Relaxed structures: Fm-3m Ca(111) on P63/m Ti3Se4(10-10)

5 cells of Ca(111) on 2 of Ti3Se4(10-10), with [1-21] along [0001]; the film is strained by +4.9% and +0.4% in the plane and −0.8% along its normal. The learned potential PET-MAD placed the film on the substrate, for up to three pairs of terminations. DFT then relaxed up to 6 Å on each side of the interface, with the rest of the substrate held and the rest of the film rigid, and the same atoms of each slab alone.

The interface (Ca20Se32Ti24), relaxed in r2SCAN+rVV10:
76
Lattice="-7.136 0 0 -3.568 -9.8573 0 0 0 40.32" pbc="T T F"
Ti -8.022 -4.402 6.856
Ti -4.454 -4.402 6.856
Se -8.029 -6.75 7.114
Se -4.461 -6.75 7.114
Se -6.24 -3.123 7.967
Se -2.672 -3.123 7.967
Ti -6.242 -5.675 8.666
Ti -2.674 -5.675 8.666
Se -9.814 -7.865 10.147
Se -6.246 -7.865 10.147
Se -8.029 -4.896 10.432
Se -4.461 -4.896 10.432
Se -4.46 -1.212 10.578
Se -0.892 -1.212 10.578
Ti -6.242 -3.011 10.66
Ti -2.674 -3.011 10.66
Ti -8.028 -8.706 11.733
Ti -4.46 -8.706 11.733
Ti -6.244 -6.045 11.936
Ti -2.676 -6.045 11.936
Se -6.244 -3.682 13.114
Se -2.676 -3.682 13.114
Ti -4.46 -1.873 13.055
Ti -0.892 -1.873 13.055
Se -6.244 0 13.264
Se -2.676 0 13.264
Se -8.028 -6.899 13.532
Se -4.46 -6.899 13.532
Ti -8.028 -9.101 14.99
Ti -4.46 -9.101 14.99
Se -4.46 -1.712 15.691
Se -0.892 -1.712 15.691
Se -9.812 -8.146 16.527
Se -6.244 -8.146 16.527
Ti -6.244 -0.756 17.229
Ti -2.676 -0.756 17.229
Se -6.235 -2.951 18.747
Se -2.666 -2.937 18.742
Se -8.016 -9.788 18.929
Se -4.466 -9.789 18.928
Se -8.011 -6.037 18.949
Se -4.455 -6.033 18.937
Ti -9.807 -7.892 19.079
Ti -6.232 -7.894 19.191
Ti -8.038 -3.742 20.347
Ti -4.427 -3.744 20.347
Ti -6.247 -1.02 20.396
Ti -2.675 -1.026 20.441
Ti -8.036 -6.672 21.322
Ti -4.406 -6.676 21.306
Se -9.789 -8.473 21.529
Se -6.225 -8.492 21.712
Se -2.651 -4.9 21.986
Se -6.208 -4.991 22.075
Se -4.508 -1.869 22.116
Se -0.868 -1.865 22.123
Ca -6.354 -0.063 23.863
Ca -2.748 -0.745 24.02
Ca -7.967 -3.996 24.121
Ca -4.371 -3.995 24.148
Ca -6.158 -7.126 24.278
Ca -9.369 -7.057 26.782
Ca -5.672 -1.283 27.258
Ca -5.648 -9.115 27.398
Ca -2.201 -3.114 27.399
Ca -5.818 -5.138 27.455
Ca -8.002 -9.078 30.482
Ca -4.434 -7.106 30.482
Ca -8.002 -5.135 30.482
Ca -4.434 -3.163 30.482
Ca -0.866 -1.192 30.482
Ca -10.271 -9.077 33.561
Ca -6.703 -7.105 33.561
Ca -3.135 -5.134 33.561
Ca -6.703 -3.163 33.561
Ca -3.135 -1.191 33.561

The strained slab of Fm-3m Ca(111) alone (Ca20), relaxed in r2SCAN+rVV10:
20
Lattice="-7.136 0 0 -3.568 -9.8573 0 0 0 22.4" pbc="T T F"
Ca -3.408 -9.129 6.541
Ca -6.978 -7.156 6.538
Ca -3.41 -5.185 6.534
Ca -6.978 -3.214 6.534
Ca -3.41 -1.244 6.537
Ca -5.678 -9.118 9.623
Ca -9.244 -7.146 9.623
Ca -5.673 -5.174 9.622
Ca -2.106 -3.203 9.622
Ca -5.678 -1.23 9.621
Ca -7.948 -9.119 12.787
Ca -4.38 -7.147 12.787
Ca -7.948 -5.176 12.787
Ca -4.38 -3.205 12.787
Ca -0.812 -1.233 12.787
Ca -10.217 -9.118 15.866
Ca -6.649 -7.147 15.866
Ca -3.081 -5.175 15.866
Ca -6.649 -3.204 15.866
Ca -3.081 -1.232 15.866
